Relaxed structures from a DFT study of vanadium on Mo's site beside a vacancy of Te in free-standing monolayer 2H-MoTe2

They can include metastable forms and reference structures, such as a clean host or a free molecule. Learned potentials proposed many of the starting structures, and made any amorphous part.

A slab (Mo80Te161V, charge +1, net moment 2 μB), relaxed in r2SCAN+rVV10:
242
Lattice="31.8562 0 0 -15.9281 27.5883 0 0 0 20" pbc="T T F"
Te -1.794 5.122 8.147
Te 1.794 5.122 8.148
Te -14.163 26.534 8.119
Te 14.162 26.533 8.118
Te 3.552 2.073 8.163
Te 7.088 2.056 8.233
Te 24.769 2.055 8.233
Te 28.304 2.073 8.163
Te -3.55 8.178 8.245
Te 3.55 8.178 8.245
Te -12.397 23.487 8.24
Te 12.397 23.487 8.24
Te 15.928 23.475 8.219
Te -10.625 26.578 8.233
Te 10.625 26.578 8.234
Te 0 2.004 8.302
Te 14.158 2.048 8.281
Te 17.698 2.048 8.281
Te 21.237 2.05 8.273
Te 10.619 2.05 8.273
Te 5.309 5.113 8.263
Te 8.853 5.116 8.268
Te 12.391 5.114 8.281
Te 15.928 5.113 8.288
Te 19.466 5.114 8.281
Te 23.004 5.116 8.268
Te 26.548 5.113 8.262
Te 0 8.157 8.264
Te 7.086 8.179 8.265
Te 10.621 8.177 8.285
Te 14.159 8.176 8.29
Te 17.697 8.176 8.29
Te 21.235 8.177 8.285
Te 24.77 8.179 8.265
Te -5.313 11.238 8.28
Te -1.771 11.239 8.259
Te 1.771 11.239 8.259
Te 5.313 11.238 8.28
Te 8.852 11.24 8.284
Te 12.39 11.239 8.29
Te 15.928 11.238 8.292
Te 19.466 11.239 8.29
Te 23.004 11.24 8.284
Te -7.082 14.304 8.284
Te -3.542 14.304 8.278
Te 0 14.303 8.279
Te 3.542 14.304 8.278
Te 7.082 14.304 8.284
Te 10.62 14.302 8.288
Te 14.159 14.3 8.29
Te 17.698 14.3 8.29
Te 21.236 14.302 8.288
Te -8.852 17.368 8.281
Te -5.312 17.369 8.283
Te -1.771 17.37 8.281
Te 1.771 17.37 8.281
Te 5.312 17.369 8.283
Te 8.852 17.368 8.282
Te 12.39 17.363 8.283
Te 15.928 17.359 8.278
Te 19.467 17.363 8.283
Te -10.62 20.43 8.267
Te -7.084 20.436 8.275
Te -3.542 20.436 8.279
Te 0 20.437 8.281
Te 3.542 20.436 8.279
Te 7.084 20.436 8.275
Te 10.62 20.43 8.267
Te 14.158 20.419 8.262
Te 17.698 20.419 8.262
Te -8.855 23.502 8.252
Te -5.313 23.503 8.271
Te -1.771 23.504 8.278
Te 1.771 23.504 8.278
Te 5.313 23.503 8.271
Te 8.855 23.502 8.252
Te -7.08 26.571 8.255
Te -3.54 26.571 8.272
Te 0 26.571 8.28
Te 3.54 26.571 8.273
Te 7.08 26.571 8.255
Mo -1.798 3.125 9.924
Mo 1.799 3.124 9.925
V 15.927 27.434 9.86
Mo 3.465 0.042 9.965
Mo 7.067 0.025 10.032
Mo 24.789 0.025 10.032
Mo 28.391 0.041 9.965
Mo 5.291 3.037 10.025
Mo 26.565 3.037 10.025
Mo 0 6.018 9.989
Mo -3.49 6.122 10.031
Mo 3.49 6.122 10.032
Mo -1.787 9.184 10.043
Mo 1.787 9.184 10.043
Mo 15.928 21.465 10.047
Mo -10.641 24.533 10.029
Mo 10.641 24.533 10.029
Mo 14.191 24.545 10.006
Mo 17.665 24.545 10.006
Mo 10.608 0.002 10.061
Mo 14.154 0.004 10.073
Mo 17.702 0.004 10.073
Mo 21.248 0.002 10.061
Mo 8.83 3.068 10.056
Mo 12.384 3.07 10.073
Mo 15.928 3.067 10.078
Mo 19.472 3.07 10.073
Mo 23.026 3.068 10.056
Mo 7.077 6.136 10.057
Mo 10.615 6.128 10.074
Mo 14.156 6.131 10.082
Mo 17.7 6.131 10.082
Mo 21.241 6.128 10.074
Mo 24.779 6.136 10.057
Mo 5.308 9.177 10.062
Mo 8.843 9.194 10.076
Mo 12.388 9.196 10.084
Mo 15.928 9.195 10.087
Mo 19.469 9.196 10.084
Mo 23.014 9.194 10.076
Mo 26.549 9.177 10.062
Mo 0 12.243 10.061
Mo -3.532 12.253 10.067
Mo 3.532 12.253 10.067
Mo 7.081 12.258 10.077
Mo 10.618 12.259 10.084
Mo 14.158 12.26 10.087
Mo 17.698 12.26 10.087
Mo 21.238 12.259 10.084
Mo 24.775 12.258 10.077
Mo -8.85 15.327 10.08
Mo -5.31 15.323 10.076
Mo -1.772 15.322 10.072
Mo 1.772 15.322 10.073
Mo 5.31 15.323 10.077
Mo 8.851 15.327 10.08
Mo 12.389 15.325 10.082
Mo 15.928 15.326 10.083
Mo 19.467 15.325 10.082
Mo -10.622 18.397 10.073
Mo -7.085 18.395 10.074
Mo -3.542 18.393 10.075
Mo 0 18.391 10.075
Mo 3.542 18.393 10.075
Mo 7.085 18.395 10.074
Mo 10.622 18.397 10.073
Mo 14.164 18.391 10.071
Mo 17.692 18.391 10.071
Mo -8.861 21.469 10.06
Mo -5.317 21.462 10.068
Mo -1.773 21.461 10.073
Mo 1.773 21.461 10.073
Mo 5.317 21.462 10.068
Mo 8.861 21.469 10.06
Mo 12.398 21.458 10.053
Mo 19.458 21.459 10.052
Mo -7.097 24.531 10.053
Mo -3.547 24.529 10.068
Mo 0 24.526 10.073
Mo 3.547 24.529 10.068
Mo 7.097 24.532 10.053
Te 7.051 2.045 11.843
Te 24.805 2.045 11.843
Te 3.448 2.053 11.786
Te 28.409 2.053 11.785
Te -1.731 5.042 11.819
Te 1.731 5.042 11.819
Te 5.281 5.093 11.815
Te 26.575 5.093 11.814
Te -3.528 8.149 11.846
Te 0 8.102 11.787
Te 3.528 8.149 11.846
Te -12.421 23.532 11.82
Te -8.877 23.523 11.842
Te 8.877 23.523 11.843
Te 12.421 23.532 11.82
Te 15.928 23.523 11.825
Te -10.682 26.608 11.784
Te -7.108 26.577 11.842
Te 7.108 26.578 11.842
Te 10.682 26.608 11.784
Te -14.238 26.657 11.762
Te 14.237 26.657 11.763
Te 10.602 2.045 11.855
Te 14.153 2.045 11.869
Te 17.703 2.045 11.869
Te 21.254 2.045 11.855
Te 8.835 5.105 11.859
Te 12.382 5.108 11.873
Te 15.928 5.108 11.875
Te 19.474 5.108 11.873
Te 23.022 5.105 11.859
Te 7.071 8.165 11.866
Te 10.613 8.17 11.872
Te 14.156 8.172 11.88
Te 17.7 8.172 11.88
Te 21.244 8.17 11.872
Te 24.786 8.165 11.866
Te -5.303 11.226 11.858
Te -1.765 11.215 11.855
Te 1.765 11.215 11.855
Te 5.303 11.226 11.859
Te 8.845 11.235 11.875
Te 12.387 11.238 11.88
Te 15.928 11.238 11.882
Te 19.47 11.238 11.88
Te 23.011 11.235 11.875
Te -7.078 14.302 11.873
Te -3.538 14.295 11.867
Te 0 14.29 11.859
Te 3.538 14.295 11.867
Te 7.078 14.302 11.873
Te 10.618 14.305 11.877
Te 14.158 14.305 11.879
Te 17.698 14.306 11.879
Te 21.238 14.305 11.877
Te -8.853 17.376 11.871
Te -5.313 17.372 11.868
Te -1.771 17.368 11.868
Te 1.771 17.368 11.868
Te 5.313 17.372 11.868
Te 8.853 17.376 11.871
Te 12.391 17.376 11.87
Te 15.928 17.373 11.873
Te 19.465 17.376 11.87
Te -7.092 20.447 11.861
Te -3.546 20.441 11.866
Te 0 20.439 11.867
Te 3.546 20.441 11.866
Te 7.092 20.447 11.861
Te 14.163 20.445 11.853
Te 17.693 20.446 11.853
Te -10.629 20.45 11.858
Te 10.629 20.45 11.858
Te -5.327 23.512 11.855
Te -1.776 23.507 11.865
Te 1.776 23.507 11.865
Te 5.327 23.512 11.855
Te -3.552 26.572 11.862
Te 0 26.57 11.866
Te 3.552 26.572 11.862

A slab (Mo35Te71V, net moment 3 μB), relaxed in rev-vdW-DF2:
107
Lattice="21.2289 0 0 -10.6145 18.3848 0 0 0 20" pbc="T T F"
Te 0.023 2.1 8.125
Te -8.781 17.354 8.102
Te 5.265 17.358 8.137
Te 17.673 2.03 8.213
Te 3.563 2.054 8.214
Te -1.778 5.123 8.226
Te 1.785 5.123 8.241
Te 15.912 5.108 8.248
Te 12.379 11.227 8.249
Te -7.074 14.287 8.233
Te 7.068 14.275 8.164
Te 10.589 14.287 8.211
Te -5.287 17.369 8.241
Te 7.09 2.046 8.263
Te 10.614 2.045 8.268
Te 14.151 2.034 8.268
Te 5.318 5.116 8.265
Te 8.851 5.11 8.279
Te 12.383 5.104 8.281
Te -3.544 8.172 8.262
Te 0.001 8.175 8.254
Te 3.544 8.179 8.266
Te 7.079 8.17 8.271
Te 10.611 8.172 8.28
Te 14.147 8.169 8.277
Te -5.31 11.231 8.26
Te -1.771 11.235 8.262
Te 1.766 11.233 8.255
Te 5.31 11.228 8.253
Te 8.839 11.238 8.272
Te -3.536 14.299 8.254
Te -0.004 14.298 8.254
Te 3.538 14.297 8.261
Te -1.762 17.364 8.265
Te 1.76 17.368 8.255
Te 8.898 17.398 8.293
V 0.21 0.089 9.84
Mo 6.981 18.29 9.943
Mo 3.519 0.01 10.013
Mo 1.78 3.045 10.014
Mo -1.75 3.054 9.996
Mo -0.005 6.119 10.049
Mo -5.317 15.325 10.049
Mo 8.755 15.308 9.959
Mo 12.359 15.348 9.992
Mo 5.37 15.364 10.01
Mo 7.081 0.001 10.069
Mo 10.62 0.005 10.078
Mo 5.307 3.061 10.061
Mo 8.85 3.064 10.085
Mo 12.381 3.051 10.082
Mo 15.933 3.063 10.051
Mo 3.542 6.134 10.069
Mo 7.079 6.131 10.085
Mo 10.617 6.13 10.091
Mo 14.162 6.12 10.082
Mo 17.686 6.115 10.059
Mo -5.308 9.194 10.076
Mo -1.768 9.188 10.068
Mo 1.768 9.194 10.07
Mo 5.315 9.2 10.079
Mo 8.836 9.196 10.084
Mo 12.379 9.204 10.083
Mo 3.545 12.243 10.061
Mo -3.543 12.26 10.068
Mo 0.004 12.26 10.068
Mo 7.057 12.301 10.06
Mo 10.623 12.27 10.056
Mo 14.139 12.255 10.06
Mo -1.769 15.317 10.07
Mo 1.761 15.331 10.06
Mo 3.574 18.342 10.055
Te -0.025 1.935 11.774
Te 17.738 1.932 11.784
Te 3.518 2.027 11.848
Te -1.769 5.064 11.845
Te 1.76 5.071 11.85
Te -7.124 14.326 11.835
Te 3.579 14.322 11.827
Te 10.551 14.389 11.8
Te -8.955 17.39 11.792
Te 7.068 2.039 11.883
Te 10.617 2.037 11.898
Te 14.18 2.017 11.86
Te 5.3 5.099 11.882
Te 8.846 5.107 11.898
Te 12.393 5.098 11.893
Te 15.938 5.083 11.883
Te -3.535 8.158 11.876
Te -0.001 8.153 11.872
Te 3.535 8.172 11.882
Te 7.073 8.176 11.898
Te 10.613 8.182 11.895
Te 14.154 8.172 11.887
Te -5.317 11.245 11.877
Te -1.771 11.235 11.875
Te 1.773 11.239 11.878
Te 5.314 11.254 11.881
Te 8.84 11.269 11.864
Te 12.374 11.26 11.886
Te -3.556 14.308 11.872
Te 0.005 14.301 11.879
Te 7.092 14.373 11.867
Te 5.371 17.337 11.881
Te -5.346 17.373 11.85
Te -1.772 17.36 11.881
Te 1.789 17.361 11.875

A slab (Mo80Te161V, net moment 3 μB), relaxed in r2SCAN+rVV10:
242
Lattice="31.8562 0 0 -15.9281 27.5883 0 0 0 20" pbc="T T F"
Te 0.015 2.121 8.134
Te -14.076 26.545 8.088
Te 10.542 26.543 8.097
Te 3.563 2.05 8.224
Te 28.308 2.066 8.179
Te 1.789 5.14 8.239
Te -1.775 5.156 8.217
Te -12.376 23.483 8.24
Te 12.382 23.465 8.167
Te 15.92 23.473 8.184
Te -10.588 26.568 8.246
Te 7.097 2.046 8.277
Te 10.627 2.044 8.307
Te 14.16 2.044 8.317
Te 17.694 2.044 8.312
Te 21.225 2.045 8.284
Te 24.768 2.036 8.259
Te 5.321 5.119 8.278
Te 8.858 5.113 8.303
Te 12.392 5.11 8.319
Te 15.927 5.109 8.32
Te 19.463 5.11 8.312
Te 23.001 5.109 8.292
Te 26.535 5.119 8.251
Te -3.546 8.192 8.278
Te 0.005 8.196 8.272
Te 3.549 8.192 8.283
Te 7.086 8.18 8.305
Te 10.623 8.176 8.318
Te 14.16 8.174 8.324
Te 17.696 8.174 8.322
Te 21.233 8.174 8.311
Te 24.77 8.179 8.294
Te -5.314 11.247 8.302
Te 5.314 11.247 8.307
Te 8.852 11.241 8.316
Te 12.39 11.237 8.321
Te 15.928 11.237 8.322
Te 19.465 11.238 8.32
Te 23.004 11.24 8.313
Te -1.771 11.252 8.295
Te 1.773 11.252 8.298
Te -7.081 14.306 8.311
Te -3.541 14.309 8.309
Te 0 14.311 8.307
Te 3.541 14.309 8.309
Te 7.08 14.305 8.311
Te 10.619 14.3 8.312
Te 14.158 14.299 8.315
Te 17.696 14.3 8.312
Te 21.236 14.302 8.313
Te -8.847 17.366 8.303
Te -5.309 17.37 8.31
Te -1.77 17.372 8.312
Te 1.768 17.371 8.309
Te 5.307 17.367 8.304
Te 8.848 17.365 8.304
Te 12.386 17.359 8.29
Te 15.924 17.361 8.293
Te 19.467 17.364 8.3
Te -10.611 20.425 8.277
Te -7.075 20.432 8.3
Te -3.538 20.435 8.309
Te -0.002 20.435 8.309
Te 3.534 20.433 8.304
Te 7.07 20.426 8.28
Te 10.615 20.418 8.262
Te 14.151 20.426 8.274
Te 17.698 20.419 8.254
Te -8.837 23.496 8.275
Te -5.303 23.499 8.302
Te -1.769 23.5 8.312
Te 1.764 23.5 8.304
Te 5.296 23.495 8.277
Te 8.842 23.49 8.268
Te -7.065 26.564 8.29
Te -3.535 26.566 8.31
Te -0.003 26.566 8.311
Te 3.529 26.565 8.3
Te 7.053 26.567 8.261
Te 14.193 26.594 8.311
V 0.222 0.057 9.821
Mo 14.111 24.483 9.927
Mo 12.23 27.527 9.887
Mo -1.76 3.096 9.976
Mo 1.782 3.068 9.997
Mo 26.561 3.057 10.022
Mo -0.004 6.13 10.038
Mo 28.316 6.124 10.046
Mo 12.369 21.491 10.045
Mo 15.936 21.474 10.037
Mo -10.626 24.529 10.043
Mo 17.661 24.534 9.969
Mo 10.679 24.566 9.99
Mo 8.882 27.545 10.027
Mo -12.401 27.581 10
Mo 7.082 0 10.068
Mo 10.618 -0.002 10.098
Mo 14.159 -0.002 10.109
Mo 17.697 -0.002 10.102
Mo 21.241 0.006 10.078
Mo 23.008 3.049 10.07
Mo 5.307 3.058 10.054
Mo 8.848 3.065 10.091
Mo 12.389 3.064 10.11
Mo 15.93 3.064 10.112
Mo 19.474 3.061 10.1
Mo 3.54 6.14 10.063
Mo 7.08 6.13 10.09
Mo 10.619 6.13 10.109
Mo 14.159 6.129 10.117
Mo 17.699 6.128 10.114
Mo 21.241 6.126 10.099
Mo 24.787 6.123 10.076
Mo -1.769 9.197 10.075
Mo 1.773 9.198 10.08
Mo 5.309 9.199 10.095
Mo 8.849 9.196 10.108
Mo 12.389 9.196 10.117
Mo 15.929 9.195 10.119
Mo 19.47 9.193 10.113
Mo 23.009 9.191 10.102
Mo 26.545 9.194 10.086
Mo -7.08 12.261 10.104
Mo -3.54 12.26 10.097
Mo -0.001 12.262 10.095
Mo 3.541 12.264 10.1
Mo 7.08 12.264 10.107
Mo 10.62 12.263 10.112
Mo 14.158 12.261 10.115
Mo 17.697 12.262 10.114
Mo 21.237 12.261 10.11
Mo -8.852 15.329 10.105
Mo -5.311 15.327 10.105
Mo -1.77 15.327 10.104
Mo 1.77 15.329 10.104
Mo 5.312 15.33 10.104
Mo 8.851 15.327 10.103
Mo 12.386 15.331 10.103
Mo 15.928 15.33 10.102
Mo 19.464 15.328 10.103
Mo -10.621 18.397 10.089
Mo -7.082 18.393 10.099
Mo -3.541 18.393 10.105
Mo 0.001 18.393 10.106
Mo 3.542 18.391 10.1
Mo 7.077 18.398 10.091
Mo 10.629 18.4 10.083
Mo 14.151 18.391 10.079
Mo 17.688 18.403 10.079
Mo 8.858 21.441 10.059
Mo -8.856 21.461 10.078
Mo -5.311 21.458 10.098
Mo -1.77 21.457 10.105
Mo 1.769 21.459 10.1
Mo 5.317 21.462 10.083
Mo 19.457 21.45 10.05
Mo -7.084 24.522 10.084
Mo -3.541 24.523 10.103
Mo 0.002 24.523 10.105
Mo 3.545 24.517 10.09
Mo 7.071 24.531 10.054
Te 28.373 1.945 11.743
Te -0.029 1.959 11.723
Te 3.509 2.02 11.812
Te 24.814 2.011 11.822
Te -1.767 5.087 11.822
Te 1.759 5.079 11.827
Te 26.568 5.073 11.846
Te 14.155 20.471 11.833
Te -12.441 23.528 11.802
Te 8.899 23.527 11.801
Te 12.417 23.572 11.815
Te 15.879 23.576 11.777
Te 10.681 26.547 11.842
Te -14.264 26.575 11.768
Te -10.661 26.575 11.831
Te 7.11 26.567 11.846
Te 7.06 2.038 11.867
Te 10.608 2.04 11.894
Te 14.158 2.041 11.905
Te 17.706 2.04 11.899
Te 21.255 2.036 11.883
Te 5.293 5.094 11.861
Te 8.839 5.103 11.892
Te 12.384 5.106 11.906
Te 15.931 5.105 11.909
Te 19.478 5.102 11.898
Te 23.026 5.09 11.873
Te -3.535 8.153 11.861
Te 0 8.154 11.857
Te 3.533 8.164 11.877
Te 7.071 8.167 11.892
Te 10.614 8.171 11.906
Te 14.158 8.173 11.912
Te 17.702 8.171 11.909
Te 21.246 8.165 11.9
Te 24.787 8.158 11.883
Te -5.306 11.23 11.89
Te -1.769 11.228 11.884
Te 1.768 11.231 11.886
Te 5.307 11.237 11.895
Te 8.846 11.24 11.903
Te 12.387 11.241 11.91
Te 15.928 11.242 11.911
Te 19.47 11.239 11.906
Te 23.011 11.234 11.899
Te -7.081 14.305 11.898
Te -3.54 14.301 11.896
Te 0 14.301 11.896
Te 3.541 14.305 11.897
Te 7.08 14.309 11.9
Te 10.619 14.312 11.901
Te 14.158 14.314 11.9
Te 17.696 14.313 11.902
Te 21.235 14.31 11.9
Te -8.857 17.379 11.892
Te -5.315 17.373 11.897
Te -1.771 17.371 11.899
Te 1.773 17.372 11.898
Te 5.315 17.377 11.894
Te 8.855 17.384 11.883
Te 12.39 17.385 11.887
Te 15.923 17.389 11.882
Te 19.458 17.386 11.882
Te -7.093 20.444 11.885
Te -3.545 20.438 11.897
Te 0.002 20.438 11.899
Te 3.55 20.442 11.886
Te -10.638 20.454 11.868
Te 7.093 20.45 11.875
Te 10.631 20.458 11.863
Te 17.684 20.463 11.857
Te -8.878 23.513 11.863
Te -5.322 23.504 11.889
Te -1.771 23.502 11.898
Te 1.779 23.503 11.893
Te 5.331 23.507 11.874
Te -7.096 26.565 11.879
Te -3.546 26.565 11.898
Te 0.003 26.565 11.901
Te 3.554 26.564 11.882

A slab (Mo35Te71V, charge -1, net moment 2 μB), relaxed in rev-vdW-DF2:
107
Lattice="21.2289 0 0 -10.6145 18.3848 0 0 0 20" pbc="T T F"
Te 3.574 2.016 8.074
Te 7.108 2.028 8.149
Te 14.121 2.028 8.15
Te 17.656 2.016 8.074
Te -1.764 5.115 8.08
Te 1.765 5.116 8.079
Te -3.538 8.194 8.146
Te 3.538 8.195 8.146
Te -7.044 14.28 8.135
Te 7.044 14.28 8.135
Te -8.835 17.366 8.11
Te 8.835 17.366 8.11
Te 10.614 2.034 8.245
Te 8.843 5.106 8.173
Te 12.386 5.106 8.173
Te 7.073 8.168 8.172
Te 10.614 8.175 8.243
Te 14.156 8.168 8.172
Te -5.301 11.232 8.246
Te -1.762 11.233 8.166
Te 1.761 11.233 8.166
Te 5.3 11.232 8.247
Te 8.845 11.243 8.172
Te 12.384 11.243 8.172
Te -3.524 14.291 8.167
Te 0 14.289 8.235
Te 3.524 14.291 8.167
Te -1.763 17.348 8.166
Te 1.762 17.348 8.166
Te 5.265 5.085 8.315
Te 15.964 5.084 8.315
Te 0 8.125 8.306
Te 10.614 14.355 8.308
Te -5.321 17.367 8.287
Te 5.32 17.368 8.287
Mo 7.16 0.036 10.002
Mo 14.068 0.036 10.003
Mo 3.438 0.102 9.997
Mo 17.792 0.102 9.997
Te 0.002 1.956 9.993
Mo 5.327 2.891 10.002
Mo 15.902 2.891 10.002
Mo 8.8 3.085 10.004
Mo 12.429 3.085 10.004
Mo 2.215 3.304 10.001
Mo 19.016 3.302 10.001
Mo 0.001 5.926 10.003
Mo 10.614 6.076 10.005
Mo -3.386 6.226 10.004
Mo 3.386 6.227 10.004
Mo 7.132 6.161 10.005
Mo 14.098 6.16 10.005
Mo 5.297 9.131 10.005
Mo 15.931 9.131 10.005
Mo -1.851 9.232 10.006
Mo 1.851 9.232 10.006
Mo 8.797 9.222 10.004
Mo 12.432 9.222 10.004
Mo 0 12.201 10.005
Mo 10.614 12.2 10.001
Mo -3.477 12.279 10.004
Mo 3.477 12.28 10.004
Mo 7.114 12.291 10.002
Mo 14.115 12.291 10.002
Mo -5.302 15.222 10.001
Mo 5.301 15.222 10.001
Mo -1.804 15.336 10.004
Mo 1.804 15.336 10.004
Mo -8.669 15.373 9.997
Mo 8.669 15.373 9.997
V 10.613 17.796 9.992
Mo 0 18.315 10.004
Te 5.264 5.083 11.694
Te 15.965 5.082 11.694
Te 0 8.123 11.704
Te 10.614 14.358 11.689
Te -5.324 17.369 11.714
Te 5.324 17.369 11.713
Te 10.614 2.034 11.764
Te 8.842 5.105 11.837
Te 12.386 5.105 11.837
Te 7.074 8.169 11.837
Te 10.614 8.175 11.766
Te 14.155 8.169 11.837
Te -5.303 11.234 11.762
Te -1.763 11.233 11.844
Te 1.762 11.234 11.844
Te 5.302 11.234 11.762
Te 8.846 11.246 11.833
Te 12.383 11.246 11.834
Te -3.527 14.293 11.839
Te 0 14.29 11.774
Te 3.526 14.293 11.839
Te -1.764 17.349 11.841
Te 1.763 17.349 11.841
Te 3.572 2.012 11.925
Te 7.106 2.027 11.857
Te 14.122 2.027 11.857
Te 17.658 2.012 11.926
Te -1.763 5.111 11.925
Te 1.764 5.112 11.926
Te -3.539 8.193 11.864
Te 3.538 8.193 11.864
Te -7.048 14.283 11.866
Te 7.047 14.283 11.865
Te -8.839 17.369 11.879
Te 8.839 17.369 11.88

A slab (Mo80Te161V, charge -1, net moment 2 μB), relaxed in r2SCAN+rVV10:
242
Lattice="31.8562 0 0 -15.9281 27.5883 0 0 0 20" pbc="T T F"
Te 3.587 2.012 8.099
Te 28.269 2.012 8.099
Te -1.768 5.131 8.1
Te 1.768 5.131 8.1
Te -14.132 26.564 8.137
Te 14.132 26.564 8.137
Te 7.12 2.027 8.176
Te 10.629 2.037 8.221
Te 14.162 2.04 8.202
Te 17.694 2.04 8.202
Te 21.228 2.037 8.221
Te 24.736 2.027 8.176
Te 8.846 5.106 8.196
Te 12.389 5.109 8.203
Te 15.928 5.109 8.212
Te 19.467 5.109 8.203
Te 23.01 5.106 8.196
Te -3.541 8.206 8.171
Te 3.541 8.206 8.171
Te 7.074 8.171 8.196
Te 10.613 8.173 8.218
Te 14.158 8.176 8.205
Te 17.699 8.176 8.205
Te 21.243 8.173 8.218
Te 24.782 8.171 8.196
Te -5.307 11.242 8.223
Te -1.765 11.249 8.191
Te 1.765 11.249 8.191
Te 5.307 11.242 8.223
Te 8.847 11.24 8.203
Te 12.388 11.242 8.205
Te 15.928 11.244 8.211
Te 19.468 11.242 8.205
Te 23.009 11.24 8.202
Te -7.077 14.306 8.202
Te -3.538 14.307 8.201
Te 0 14.305 8.215
Te 3.538 14.307 8.201
Te 7.077 14.306 8.202
Te 10.618 14.308 8.212
Te 14.158 14.312 8.205
Te 17.698 14.312 8.205
Te 21.238 14.308 8.212
Te -8.844 17.369 8.203
Te -5.305 17.367 8.21
Te -1.768 17.368 8.202
Te 1.768 17.368 8.202
Te 5.305 17.367 8.21
Te 8.843 17.369 8.203
Te 12.387 17.377 8.203
Te 15.928 17.385 8.217
Te 19.469 17.377 8.203
Te -10.608 20.434 8.219
Te -7.068 20.428 8.201
Te -3.533 20.429 8.202
Te 0 20.429 8.208
Te 3.533 20.429 8.202
Te 7.068 20.428 8.201
Te 10.608 20.434 8.219
Te 14.156 20.451 8.2
Te 17.7 20.451 8.2
Te -12.35 23.482 8.166
Te -8.827 23.492 8.195
Te -5.298 23.492 8.213
Te -1.765 23.493 8.202
Te 1.765 23.493 8.202
Te 5.298 23.492 8.213
Te 8.827 23.492 8.195
Te 12.35 23.482 8.166
Te -7.058 26.552 8.192
Te -3.529 26.558 8.201
Te 0 26.56 8.21
Te 3.529 26.558 8.201
Te 7.058 26.552 8.192
Te 5.267 5.086 8.298
Te 26.589 5.086 8.298
Te 0 8.137 8.291
Te 15.928 23.561 8.292
Te -10.618 26.571 8.272
Te 10.618 26.57 8.272
Mo 7.152 0.02 10
Mo 14.158 -0.002 10
Mo 17.698 -0.002 10
Mo 24.704 0.02 10
Mo 3.486 0.084 10
Mo 28.37 0.084 9.999
Te 0 1.969 10.002
Mo 5.335 2.922 10
Mo 26.521 2.923 10
Mo 8.845 3.07 10
Mo 12.406 3.069 10
Mo 15.928 3.057 10
Mo 19.45 3.069 10
Mo 23.012 3.07 10
Mo 2.212 3.306 10
Mo 29.644 3.306 10.001
Mo 0 5.968 10
Mo 7.108 6.147 10
Mo 10.615 6.115 10
Mo 14.153 6.135 10
Mo 17.703 6.135 10
Mo 21.241 6.115 10
Mo 24.748 6.147 10
Mo -3.415 6.22 10
Mo 3.415 6.22 10
Mo -1.828 9.231 10
Mo 1.828 9.231 10
Mo 5.304 9.177 10
Mo 8.831 9.202 10
Mo 12.393 9.201 10
Mo 15.928 9.194 10
Mo 19.463 9.201 10
Mo 23.025 9.202 10
Mo 26.552 9.177 10
Mo -3.518 12.274 10
Mo 0 12.251 10
Mo 3.518 12.274 10
Mo 7.089 12.27 10
Mo 10.617 12.257 10
Mo 14.154 12.268 10
Mo 17.702 12.268 10
Mo 21.24 12.257 10
Mo 24.767 12.27 10
Mo -8.84 15.33 10
Mo -5.307 15.32 10
Mo -1.777 15.332 10
Mo 1.777 15.332 10
Mo 5.306 15.32 10
Mo 8.839 15.33 10
Mo 12.392 15.335 10
Mo 15.928 15.328 10
Mo 19.464 15.335 10
Mo -10.611 18.379 10
Mo -7.077 18.39 10
Mo -3.53 18.39 10
Mo 0 18.384 10
Mo 3.53 18.39 10
Mo 7.077 18.39 10
Mo 10.611 18.379 10
Mo 14.145 18.409 10
Mo 17.711 18.409 10
Mo -5.3 21.441 10
Mo 5.3 21.441 10
Mo 15.928 21.44 10
Mo -12.386 21.471 10
Mo -8.82 21.458 10
Mo -1.77 21.453 10
Mo 1.77 21.453 10
Mo 8.82 21.458 10
Mo 12.386 21.471 10
Mo -10.605 24.457 10
Mo -7.071 24.521 10
Mo -3.523 24.519 10
Mo 0 24.511 10
Mo 3.523 24.519 10
Mo 7.071 24.521 10
Mo 10.605 24.457 10
Mo -14.01 24.554 10
Mo 14.01 24.554 10
V 15.928 27.01 10
Mo -5.297 27.562 10
Mo 5.297 27.562 10
Te 5.267 5.086 11.702
Te 26.589 5.086 11.702
Te 0 8.137 11.709
Te 15.928 23.561 11.708
Te -10.618 26.571 11.727
Te 10.618 26.57 11.727
Te 7.12 2.027 11.824
Te 10.629 2.037 11.779
Te 14.162 2.04 11.798
Te 17.694 2.04 11.798
Te 21.228 2.037 11.779
Te 24.736 2.027 11.824
Te 8.846 5.106 11.804
Te 12.389 5.108 11.797
Te 15.928 5.109 11.788
Te 19.468 5.108 11.797
Te 23.01 5.106 11.804
Te -3.541 8.206 11.829
Te 3.541 8.206 11.829
Te 7.074 8.171 11.804
Te 10.613 8.173 11.783
Te 14.158 8.176 11.796
Te 17.699 8.176 11.795
Te 21.243 8.173 11.782
Te 24.782 8.171 11.804
Te -5.307 11.242 11.777
Te -1.765 11.249 11.809
Te 1.765 11.249 11.809
Te 5.307 11.242 11.777
Te 8.847 11.24 11.798
Te 12.388 11.242 11.796
Te 15.928 11.244 11.789
Te 19.468 11.242 11.795
Te 23.009 11.24 11.798
Te -7.077 14.306 11.798
Te -3.538 14.307 11.799
Te 0 14.305 11.785
Te 3.538 14.307 11.799
Te 7.077 14.306 11.798
Te 10.618 14.308 11.788
Te 14.158 14.312 11.795
Te 17.698 14.312 11.795
Te 21.239 14.308 11.788
Te -8.844 17.369 11.798
Te -5.305 17.367 11.79
Te -1.768 17.368 11.798
Te 1.768 17.368 11.798
Te 5.305 17.367 11.79
Te 8.843 17.369 11.798
Te 12.387 17.377 11.797
Te 15.928 17.385 11.783
Te 19.469 17.377 11.797
Te -10.608 20.434 11.781
Te -7.068 20.428 11.799
Te -3.533 20.429 11.798
Te 0 20.43 11.792
Te 3.533 20.429 11.798
Te 7.068 20.428 11.799
Te 10.608 20.434 11.781
Te 14.156 20.452 11.8
Te 17.7 20.452 11.8
Te -12.351 23.483 11.833
Te -8.827 23.492 11.804
Te -5.298 23.492 11.787
Te -1.765 23.493 11.798
Te 1.765 23.493 11.798
Te 5.298 23.493 11.787
Te 8.827 23.492 11.804
Te 12.35 23.483 11.834
Te -7.058 26.552 11.808
Te -3.529 26.558 11.799
Te 0 26.56 11.79
Te 3.529 26.558 11.799
Te 7.058 26.552 11.808
Te 3.588 2.011 11.901
Te 28.268 2.011 11.901
Te -1.767 5.132 11.9
Te 1.767 5.132 11.9
Te -14.132 26.564 11.863
Te 14.132 26.564 11.863
